Relaxed structures: P63/mmc Ti3Al(0001) on I4/mcm Nb5Si3(101)

4 cells of Ti3Al(0001) on 2 of Nb5Si3(101), with [1-100] along [010]; the film is strained by +0.9% and −2.2% in the plane and +0.4% along its normal. The learned potential PET-MAD placed the film on the substrate, for up to three pairs of terminations. DFT then relaxed up to 6 Å on each side of the interface, with the rest of the substrate held and the rest of the film rigid, and the same atoms of each slab alone.

The interface (20 Al, 60 Nb, 36 Si and 60 Ti atoms), relaxed in r2SCAN+rVV10:
176
Lattice="-6.6819 7.4813 0 -8.3765 -7.4813 0 0 0 38.4" pbc="T T F"
Nb -8.863 -4.212 7.549
Nb -8.016 3.269 7.549
Nb -7.892 -6.87 7.903
Si -11.301 -3.387 7.921
Si -11.984 0.47 7.901
Si -4.454 0.47 7.901
Nb -7.045 0.611 7.903
Si -10.453 4.094 7.921
Nb -9.896 -1.178 8.099
Nb -2.367 -1.179 8.099
Nb -6.178 -4.548 8.325
Nb -5.33 2.934 8.325
Si -7.466 -2.195 8.391
Si -6.619 5.286 8.391
Nb -9.855 1.66 8.872
Nb -2.326 1.661 8.872
Nb -12.61 -1.642 9.425
Nb -5.081 -1.642 9.425
Si -8.32 -5.271 9.929
Si -7.473 2.21 9.929
Nb -9.707 -3 10.154
Nb -7.892 -0.336 10.201
Nb -8.86 4.481 10.154
Nb -7.045 7.146 10.201
Si -11.229 3.393 10.306
Si -3.7 3.393 10.306
Nb -12.639 1.122 10.483
Nb -5.11 1.122 10.483
Si -10.54 -0.496 10.692
Si -3.011 -0.496 10.692
Nb -6.949 -3.285 11.06
Nb -6.101 4.196 11.06
Nb -9.695 1.825 11.778
Nb -2.166 1.825 11.778
Si -13.666 -0.968 12.127
Si -6.137 -0.968 12.127
Nb -11.572 -2.571 12.397
Nb -4.043 -2.57 12.397
Si -5.411 -4.833 12.527
Nb -8.752 -1.092 12.527
Nb -1.223 -1.092 12.527
Si -4.564 2.649 12.527
Nb -7.808 -5.947 12.667
Nb -6.96 1.534 12.667
Si -9.175 -3.683 12.913
Si -8.328 3.798 12.913
Nb -11.563 0.176 13.311
Nb -4.034 0.176 13.311
Nb -6.788 -3.117 13.999
Nb -5.941 4.364 13.999
Si -9.175 0.742 14.397
Si -1.646 0.742 14.397
Nb -10.543 3.006 14.643
Nb -3.014 3.006 14.643
Nb -9.617 -1.862 14.798
Nb -2.092 -1.861 14.795
Si -12.927 1.877 14.79
Si -5.393 1.868 14.789
Nb -14.318 -0.365 14.901
Nb -6.787 -0.367 14.889
Si -12.22 -1.972 15.185
Si -4.696 -1.977 15.191
Nb -8.645 -4.785 15.544
Nb -7.795 2.7 15.528
Nb -11.386 0.326 16.317
Nb -3.862 0.318 16.337
Si -7.865 -2.514 16.65
Si -7.011 4.979 16.632
Nb -5.737 -4.089 16.892
Nb -4.891 3.399 16.872
Si -7.112 -6.344 17.033
Si -6.272 1.128 17.012
Nb -10.492 -2.587 17.116
Nb -2.951 -2.586 17.116
Nb -8.61 0.005 17.098
Nb -1.068 0.023 17.104
Si -9.976 2.335 17.291
Si -2.467 2.334 17.299
Nb -13.312 -1.352 17.771
Nb -5.797 -1.358 17.777
Nb -8.485 -4.661 18.544
Nb -7.615 2.839 18.494
Nb -12.298 1.492 19.132
Nb -4.801 1.539 19.111
Si -11.151 -0.928 19.18
Si -3.677 -0.928 19.227
Nb -8.578 -1.86 19.348
Nb -7.734 5.646 19.314
Nb -11.337 -3.55 19.41
Si -14.616 0.311 19.368
Si -7.102 0.305 19.377
Nb -10.465 3.945 19.386
Si -6.384 -3.418 19.514
Si -5.536 4.114 19.487
Nb -9.531 1.05 19.563
Nb -2.024 1.013 19.565
Ti -13.262 -1.268 20.976
Ti -5.72 -1.247 20.98
Ti -7.306 -5.757 21.471
Al -6.357 1.619 21.51
Ti -9.86 -4.766 21.639
Al -10.547 -2.072 21.62
Ti -2.984 -1.983 21.607
Ti -3.719 0.704 21.645
Al -5.11 -3.999 21.699
Ti -7.862 -3.001 21.714
Ti -8.439 -0.258 21.731
Al -0.82 -0.313 21.69
Ti -11.226 0.709 21.675
Ti -9.107 2.593 21.657
Ti -4.222 3.428 21.684
Ti -6.992 4.412 21.652
Ti -6.738 0.029 23.848
Al -8.275 -4.631 23.934
Ti -6.145 -2.738 23.896
Ti -11.625 -0.965 23.887
Al -4.107 -0.88 23.906
Ti -14.308 0.013 23.865
Ti -1.938 0.933 23.909
Ti -4.741 1.939 23.948
Ti -12.281 1.974 23.939
Ti -7.393 2.744 23.852
Al -5.354 4.738 23.888
Ti -10.958 -3.706 23.981
Ti -8.98 -1.827 23.981
Al -9.568 0.989 23.958
Ti -10.154 3.762 23.959
Ti -8.098 5.67 23.961
Ti -7.244 -5.801 26.226
Ti -9.899 -4.911 26.227
Al -5.1 -3.992 26.226
Ti -7.829 -3.055 26.226
Al -10.535 -2.121 26.226
Ti -3.056 -2.061 26.226
Ti -13.264 -1.185 26.226
Ti -5.711 -1.171 26.227
Al -0.911 -0.251 26.226
Ti -8.491 -0.19 26.226
Ti -11.146 0.7 26.227
Ti -3.641 0.686 26.226
Al -6.346 1.619 26.226
Ti -9.076 2.556 26.226
Ti -4.303 3.55 26.226
Ti -6.958 4.44 26.227
Al -8.305 -4.613 28.516
Al -4.116 -0.873 28.516
Al -9.551 0.998 28.516
Al -5.363 4.738 28.516
Ti -11.008 -3.683 28.573
Ti -6.164 -2.796 28.571
Ti -8.926 -1.822 28.574
Ti -11.599 -0.926 28.571
Ti -14.361 0.048 28.574
Ti -6.82 0.058 28.573
Ti -1.975 0.944 28.571
Ti -12.255 1.928 28.573
Ti -4.737 1.919 28.574
Ti -7.411 2.815 28.571
Ti -10.172 3.789 28.574
Ti -8.067 5.669 28.573
Ti -7.276 -5.765 30.8
Ti -9.839 -4.901 30.807
Ti -7.852 -3.127 30.807
Ti -3.088 -2.024 30.8
Ti -13.287 -1.257 30.807
Ti -5.651 -1.16 30.807
Ti -8.523 -0.154 30.8
Ti -3.664 0.614 30.807
Ti -11.086 0.71 30.807
Ti -9.099 2.484 30.807
Ti -4.335 3.587 30.8
Ti -6.898 4.451 30.807
Al -5.103 -3.988 30.91
Al -10.538 -2.118 30.91
Al -0.915 -0.247 30.91
Al -6.35 1.623 30.91

The strained slab of P63/mmc Ti3Al(0001) alone (20 Al and 60 Ti atoms), relaxed in r2SCAN+rVV10:
80
Lattice="-6.6819 7.4813 0 -8.3765 -7.4813 0 0 0 22.4" pbc="T T F"
Al -5.094 -3.999 6.526
Al -10.529 -2.129 6.526
Al -0.905 -0.258 6.526
Al -6.341 1.612 6.526
Ti -7.256 -5.792 6.628
Ti -9.878 -4.928 6.625
Ti -7.82 -3.09 6.625
Ti -3.067 -2.051 6.628
Ti -13.255 -1.22 6.625
Ti -5.689 -1.187 6.626
Ti -8.503 -0.181 6.628
Ti -11.125 0.683 6.626
Ti -3.632 0.651 6.625
Ti -9.067 2.52 6.625
Ti -4.315 3.559 6.628
Ti -6.937 4.423 6.626
Ti -6.152 -2.813 8.847
Ti -11.587 -0.943 8.847
Ti -1.963 0.927 8.847
Ti -7.399 2.797 8.847
Al -8.304 -4.618 8.899
Ti -11.007 -3.688 8.854
Ti -8.927 -1.828 8.854
Al -4.116 -0.877 8.899
Ti -14.361 0.043 8.854
Ti -6.819 0.053 8.854
Al -9.551 0.993 8.899
Ti -12.254 1.923 8.854
Ti -4.739 1.913 8.854
Ti -10.173 3.783 8.854
Al -5.363 4.734 8.899
Ti -8.066 5.664 8.854
Ti -7.245 -5.805 11.198
Ti -9.9 -4.915 11.199
Al -5.101 -3.995 11.198
Ti -7.83 -3.059 11.198
Al -10.536 -2.125 11.198
Ti -3.057 -2.065 11.198
Ti -13.265 -1.188 11.198
Ti -5.712 -1.174 11.199
Al -0.913 -0.255 11.198
Ti -8.492 -0.194 11.198
Ti -11.147 0.696 11.199
Ti -3.642 0.682 11.198
Al -6.348 1.615 11.198
Ti -9.077 2.552 11.198
Ti -4.304 3.546 11.198
Ti -6.959 4.436 11.199
Al -8.306 -4.617 13.488
Ti -11.01 -3.687 13.545
Ti -6.165 -2.8 13.543
Ti -8.927 -1.826 13.546
Ti -11.6 -0.93 13.543
Al -4.117 -0.876 13.488
Ti -14.362 0.045 13.546
Ti -6.821 0.054 13.545
Ti -1.977 0.94 13.543
Al -9.553 0.994 13.488
Ti -12.256 1.924 13.545
Ti -4.739 1.915 13.546
Ti -7.412 2.811 13.543
Ti -10.174 3.785 13.546
Al -5.364 4.734 13.488
Ti -8.068 5.665 13.545
Ti -7.277 -5.769 15.772
Ti -9.84 -4.905 15.779
Ti -7.853 -3.131 15.779
Ti -3.089 -2.028 15.772
Ti -13.288 -1.26 15.779
Ti -5.652 -1.164 15.779
Ti -8.524 -0.158 15.772
Ti -3.665 0.61 15.779
Ti -11.087 0.706 15.779
Ti -9.1 2.48 15.779
Ti -4.336 3.583 15.772
Ti -6.899 4.447 15.779
Al -5.104 -3.992 15.882
Al -10.539 -2.122 15.882
Al -0.916 -0.251 15.882
Al -6.351 1.619 15.882

The interface (20 Al, 60 Nb, 36 Si and 60 Ti atoms), relaxed in r2SCAN+rVV10:
176
Lattice="-6.6819 7.4813 0 -8.3765 -7.4813 0 0 0 38.4" pbc="T T F"
Nb -12.903 -1.761 7.297
Nb -5.374 -1.76 7.297
Nb -8.789 -4.218 7.926
Nb -7.942 3.263 7.926
Si -11.963 0.523 8.095
Si -4.433 0.523 8.095
Si -11.231 -3.418 8.218
Si -10.384 4.063 8.218
Nb -7.856 -6.94 8.3
Nb -7.009 0.542 8.3
Nb -9.929 -1.125 8.439
Nb -2.4 -1.125 8.439
Nb -6.126 -4.466 8.703
Nb -5.278 3.015 8.703
Si -7.498 -2.144 8.808
Si -6.651 5.337 8.808
Nb -9.862 1.666 9.258
Nb -2.333 1.666 9.258
Nb -12.605 -1.634 9.887
Nb -5.076 -1.634 9.887
Si -8.31 -5.269 10.314
Si -7.463 2.213 10.314
Nb -9.713 -2.986 10.526
Nb -8.866 4.495 10.526
Nb -7.888 -0.328 10.636
Nb -7.041 7.154 10.636
Si -11.226 3.39 10.705
Si -3.697 3.39 10.705
Nb -12.615 1.135 10.857
Nb -5.086 1.135 10.857
Si -10.511 -0.469 11.079
Si -2.982 -0.469 11.079
Nb -6.96 -3.286 11.468
Nb -6.113 4.195 11.468
Nb -9.688 1.837 12.175
Nb -2.159 1.837 12.175
Si -13.659 -0.963 12.54
Si -6.13 -0.963 12.54
Nb -11.563 -2.576 12.786
Nb -4.034 -2.576 12.786
Si -5.411 -4.833 12.925
Nb -8.752 -1.092 12.925
Nb -1.223 -1.092 12.925
Si -4.564 2.649 12.925
Nb -7.808 -5.947 13.065
Nb -6.96 1.534 13.065
Si -9.175 -3.683 13.311
Si -8.328 3.798 13.311
Nb -11.563 0.176 13.709
Nb -4.034 0.176 13.709
Nb -6.788 -3.117 14.398
Nb -5.941 4.364 14.398
Si -9.175 0.742 14.796
Si -1.646 0.742 14.796
Nb -10.543 3.017 15.034
Nb -3.009 3.014 15.044
Nb -9.601 -1.86 15.2
Si -12.938 1.877 15.182
Si -5.408 1.879 15.184
Nb -8.759 5.623 15.196
Nb -14.324 -0.363 15.315
Nb -6.792 -0.365 15.314
Si -12.215 -1.976 15.571
Si -4.693 -1.975 15.582
Nb -8.65 -4.778 15.968
Nb -7.807 2.703 15.952
Nb -11.392 0.331 16.668
Nb -3.857 0.334 16.666
Si -7.811 -2.48 17.031
Si -6.97 5.001 17.014
Nb -5.714 -4.095 17.269
Nb -4.863 3.38 17.28
Si -7.124 -6.355 17.447
Si -6.269 1.128 17.444
Nb -10.45 -2.601 17.477
Nb -2.945 -2.599 17.481
Nb -8.654 -0.004 17.578
Nb -1.135 -0.015 17.599
Si -9.972 2.304 17.702
Si -2.435 2.3 17.718
Nb -13.25 -1.355 18.155
Nb -5.724 -1.333 18.185
Nb -7.645 2.81 18.937
Nb -8.518 -4.704 18.984
Nb -12.121 1.533 19.432
Si -10.957 -0.838 19.469
Si -3.373 -0.808 19.46
Nb -4.651 1.475 19.48
Nb -11.317 -3.489 19.712
Nb -8.486 -1.901 19.705
Si -14.578 0.317 19.715
Nb -10.483 3.985 19.722
Nb -7.609 5.547 19.704
Si -6.359 -3.41 19.837
Si -7.154 0.381 19.759
Si -5.506 4.021 19.862
Ti -5.65 -1.235 21.229
Ti -13.17 -1.225 21.267
Ti -8.977 2.58 21.745
Al -7.101 -5.85 21.772
Ti -9.898 -4.831 21.792
Ti -11.01 0.633 21.828
Ti -6.278 1.627 21.816
Al -2.9 -2.102 21.908
Ti -0.833 -0.244 21.91
Ti -3.543 0.694 21.871
Ti -4.982 -4.1 21.99
Ti -7.763 -3.108 22.027
Ti -10.389 -2.092 21.958
Al -8.293 -0.305 21.979
Al -4.208 3.448 21.993
Ti -6.952 4.424 22.036
Ti -8.704 -6.116 24.12
Al -5.154 0.349 24.129
Ti -12.726 0.371 24.078
Ti -6.606 -4.386 24.204
Al -9.353 -3.383 24.223
Ti -12.116 -2.422 24.164
Ti -4.538 -2.393 24.154
Ti -7.231 -1.464 24.186
Ti -9.919 -0.589 24.212
Ti -2.389 -0.599 24.177
Ti -7.91 1.32 24.16
Al -10.574 2.196 24.194
Ti -3.073 2.27 24.174
Ti -5.759 3.108 24.202
Ti -8.589 4.122 24.185
Al -6.386 5.99 24.19
Al -7.105 -5.893 26.483
Ti -9.805 -4.948 26.483
Ti -4.956 -4.08 26.482
Ti -7.728 -3.1 26.482
Ti -10.391 -2.209 26.482
Al -2.916 -2.153 26.483
Ti -13.163 -1.229 26.482
Ti -5.617 -1.207 26.483
Al -8.351 -0.282 26.483
Ti -0.768 -0.339 26.482
Ti -3.54 0.641 26.482
Ti -11.052 0.663 26.483
Ti -6.203 1.531 26.482
Ti -8.975 2.511 26.482
Al -4.163 3.458 26.483
Ti -6.864 4.404 26.483
Ti -8.71 -6.188 28.83
Ti -6.626 -4.328 28.83
Al -9.33 -3.397 28.773
Ti -12.061 -2.458 28.83
Ti -4.521 -2.448 28.83
Ti -7.284 -1.474 28.827
Ti -9.956 -0.577 28.83
Ti -2.438 -0.588 28.83
Al -5.142 0.344 28.773
Ti -12.719 0.396 28.827
Ti -7.873 1.283 28.83
Al -10.577 2.214 28.773
Ti -3.095 2.266 28.827
Ti -5.768 3.163 28.83
Ti -8.53 4.137 28.827
Al -6.388 5.955 28.773
Ti -9.788 -4.889 31.063
Ti -4.923 -4.116 31.057
Ti -7.802 -3.115 31.064
Ti -10.358 -2.245 31.057
Ti -13.237 -1.244 31.064
Ti -5.6 -1.149 31.063
Ti -0.735 -0.375 31.057
Ti -3.614 0.626 31.064
Ti -11.035 0.722 31.063
Ti -6.17 1.495 31.057
Ti -9.049 2.496 31.064
Ti -6.847 4.462 31.063
Al -7.101 -5.897 31.167
Al -2.913 -2.156 31.167
Al -8.348 -0.286 31.167
Al -4.16 3.455 31.167

The interface (20 Al, 60 Nb, 36 Si and 60 Ti atoms), relaxed in r2SCAN+rVV10:
176
Lattice="-6.6819 7.4813 0 -8.3765 -7.4813 0 0 0 38.4" pbc="T T F"
Si -12.038 0.531 7.505
Si -4.508 0.531 7.505
Nb -7.931 -7.036 7.606
Si -11.309 -3.411 7.643
Nb -7.084 0.446 7.606
Si -10.461 4.07 7.643
Nb -9.963 -1.095 7.716
Nb -2.434 -1.095 7.716
Nb -6.206 -4.518 7.971
Nb -5.359 2.963 7.971
Si -7.546 -2.217 8.056
Si -6.698 5.264 8.056
Nb -9.836 1.606 8.477
Nb -2.307 1.606 8.477
Nb -12.657 -1.606 9.03
Nb -5.128 -1.606 9.03
Si -8.337 -5.254 9.554
Si -7.489 2.227 9.554
Nb -9.682 -2.969 9.764
Nb -8.834 4.512 9.764
Nb -7.888 -0.328 9.857
Si -11.226 3.407 9.908
Si -3.696 3.407 9.908
Nb -7.041 7.154 9.857
Nb -12.629 1.15 10.107
Nb -5.1 1.15 10.107
Si -10.556 -0.494 10.3
Si -3.027 -0.494 10.3
Nb -6.951 -3.283 10.667
Nb -6.103 4.198 10.667
Nb -9.698 1.827 11.372
Nb -2.169 1.827 11.372
Si -13.658 -0.967 11.756
Si -6.129 -0.967 11.756
Nb -11.564 -2.571 12.004
Nb -4.035 -2.57 12.004
Nb -8.745 -1.09 12.131
Nb -7.898 6.391 12.131
Si -5.407 -4.823 12.165
Si -4.56 2.658 12.165
Nb -7.811 -5.948 12.297
Nb -6.964 1.534 12.297
Si -9.175 -3.683 12.525
Si -8.328 3.798 12.525
Nb -11.563 0.176 12.923
Nb -4.034 0.176 12.923
Nb -6.788 -3.117 13.611
Nb -5.941 4.364 13.611
Si -9.175 0.742 14.009
Si -1.646 0.742 14.009
Nb -10.543 3.006 14.255
Nb -3.014 3.006 14.255
Si -6.258 -5.589 14.395
Nb -9.599 -1.849 14.395
Nb -2.07 -1.849 14.395
Si -5.411 1.892 14.395
Nb -14.317 -0.364 14.535
Nb -6.788 -0.364 14.535
Si -12.205 -1.979 14.782
Si -4.684 -1.979 14.795
Nb -8.655 -4.78 15.165
Nb -7.808 2.691 15.179
Nb -11.375 0.348 15.856
Nb -3.86 0.336 15.873
Si -7.846 -2.475 16.262
Si -7.015 4.984 16.267
Nb -5.715 -4.074 16.483
Nb -4.881 3.392 16.492
Si -7.117 -6.32 16.632
Nb -10.454 -2.657 16.674
Si -6.272 1.149 16.671
Nb -9.622 4.853 16.695
Nb -8.638 0.019 16.778
Nb -1.126 0.016 16.758
Si -10.019 2.313 17.029
Si -2.493 2.302 17.033
Nb -13.297 -1.305 17.307
Nb -5.743 -1.327 17.399
Nb -8.468 -4.611 18.085
Nb -7.649 2.873 18.149
Si -10.859 -0.849 18.436
Si -3.318 -0.832 18.513
Nb -12.247 1.485 18.705
Nb -4.698 1.49 18.73
Si -7.983 -7.018 18.971
Nb -8.471 -1.836 19.045
Si -7.136 0.438 19.007
Nb -7.588 5.678 19.032
Nb -11.275 -3.44 19.1
Nb -10.405 4.019 19.114
Si -6.359 -3.487 19.218
Si -5.536 3.936 19.279
Nb -9.555 1.103 19.468
Nb -1.977 1.19 19.515
Nb -13.03 -1.192 19.904
Nb -5.505 -1.127 20.119
Ti -7.213 -5.517 21.058
Ti -6.332 1.858 21.164
Ti -10.391 -1.662 21.347
Ti -9.753 -4.393 21.438
Ti -2.787 -1.673 21.353
Al -8.934 2.95 21.44
Ti -4.98 -3.794 21.534
Ti -4.095 3.616 21.472
Al -7.548 -2.692 21.593
Ti -0.553 -0.06 21.561
Ti -8.158 -0.019 21.579
Al -3.698 0.911 21.599
Ti -11.198 1 21.598
Ti -6.753 4.758 21.551
Ti -5.487 -0.981 22.349
Al -12.999 -0.881 22.274
Ti -1.923 1.34 23.821
Ti -7.349 3.142 23.796
Ti -8.148 -4.323 23.851
Al -10.906 -3.336 23.86
Ti -8.705 -1.595 23.912
Ti -9.453 1.38 23.907
Al -12.14 2.203 23.907
Ti -4.599 2.153 23.885
Ti -10.005 4.091 23.87
Al -7.908 5.968 23.893
Al -6.785 0.46 24.037
Ti -6.075 -2.577 24.082
Ti -3.817 -0.586 24.056
Ti -11.328 -0.546 24.12
Ti -14.228 0.394 24.063
Ti -5.265 4.958 24.089
Ti -7.049 -5.523 26.256
Ti -9.829 -4.543 26.255
Ti -4.978 -3.667 26.255
Al -7.684 -2.733 26.255
Ti -10.414 -1.797 26.255
Ti -2.861 -1.783 26.256
Al -13.119 -0.863 26.255
Ti -5.641 -0.802 26.255
Ti -8.296 0.088 26.256
Ti -0.79 0.074 26.255
Al -3.496 1.007 26.255
Ti -11.076 1.068 26.255
Ti -6.225 1.944 26.255
Al -8.931 2.878 26.255
Ti -4.107 3.828 26.256
Ti -6.887 4.808 26.255
Al -10.889 -3.355 28.545
Al -6.701 0.386 28.545
Al -12.136 2.256 28.545
Al -7.948 5.997 28.545
Ti -8.158 -4.295 28.602
Ti -6.075 -2.434 28.603
Ti -8.748 -1.538 28.6
Ti -11.51 -0.564 28.603
Ti -3.97 -0.554 28.602
Ti -14.184 0.332 28.6
Ti -9.405 1.316 28.602
Ti -1.887 1.307 28.603
Ti -4.56 2.202 28.6
Ti -7.322 3.177 28.603
Ti -9.995 4.073 28.6
Ti -5.217 5.057 28.602
Ti -6.989 -5.513 30.836
Ti -9.861 -4.507 30.829
Ti -5.002 -3.739 30.836
Ti -10.437 -1.869 30.836
Ti -2.8 -1.772 30.836
Ti -5.673 -0.766 30.829
Ti -0.814 0.002 30.836
Ti -8.236 0.098 30.836
Ti -11.107 1.104 30.829
Ti -6.249 1.872 30.836
Ti -4.047 3.839 30.836
Ti -6.919 4.845 30.829
Al -7.688 -2.73 30.939
Al -13.123 -0.86 30.939
Al -3.499 1.011 30.939
Al -8.934 2.881 30.939
